Relaxed crystal structures

Mo27C (I4/mmm), no spin, relaxed in r2SCAN:
{"group": "I4/mmm", "cell": {"a": 9.445, "c": 9.66}, "sites": [["C", "2a", 0, 0, 0], ["Mo", "4e", 0, 0, 0.2023], ["Mo", "2b", 0, 0, 0.5], ["Mo", "16n", 0, 0.334, 0.1689], ["Mo", "8j", 0.1651, 0.5, 0], ["Mo", "16m", 0.3306, 0.3306, 0.1631], ["Mo", "8h", 0.1628, 0.1628, 0]]}

Mo27N (I4/mmm), no spin, relaxed in r2SCAN:
{"group": "I4/mmm", "cell": {"a": 9.43, "c": 9.673}, "sites": [["N", "2a", 0, 0, 0], ["Mo", "4e", 0, 0, 0.2006], ["Mo", "2b", 0, 0, 0.5], ["Mo", "16n", 0, 0.3344, 0.1689], ["Mo", "8j", 0.165, 0.5, 0], ["Mo", "16m", 0.3311, 0.3311, 0.1629], ["Mo", "8h", 0.163, 0.163, 0]]}

Zr18Mo18ON17 (P4mm), no spin, relaxed in r2SCAN:
{"group": "P4mm", "cell": {"a": 9.633, "c": 7.826}, "sites": [["O", "1a", 0, 0, 0.8742], ["N", "4e", 0.3325, 0, 0.8657], ["N", "4d", 0.3325, 0.3325, 0.8654], ["Zr", "1a", 0, 0, 0.1703], ["Zr", "4e", 0.3327, 0, 0.1566], ["Zr", "4d", 0.3332, 0.3332, 0.158], ["Mo", "1a", 0, 0, 0.5875], ["Mo", "4e", 0.333, 0, 0.5848], ["Mo", "4d", 0.3334, 0.3334, 0.5839], ["N", "1b", 0.5, 0.5, 0.1346], ["N", "4f", 0.1666, 0.5, 0.1344], ["N", "4d", 0.1658, 0.1658, 0.1331], ["Zr", "1b", 0.5, 0.5, 0.8433], ["Zr", "4f", 0.1663, 0.5, 0.8433], ["Zr", "4d", 0.1693, 0.1693, 0.8409], ["Mo", "1b", 0.5, 0.5, 0.4155], ["Mo", "4f", 0.1667, 0.5, 0.4155], ["Mo", "4d", 0.1663, 0.1663, 0.4156]]}

ZrMoN (P4/nmm), relaxed in OFR2:
{"group": "P4/nmm", "origin": 2, "cell": {"a": 3.207, "c": 7.771}, "sites": [["Zr", "2c", 0.25, 0.25, 0.1572], ["Mo", "2c", 0.25, 0.25, 0.5839], ["N", "2c", 0.25, 0.25, 0.865]]}
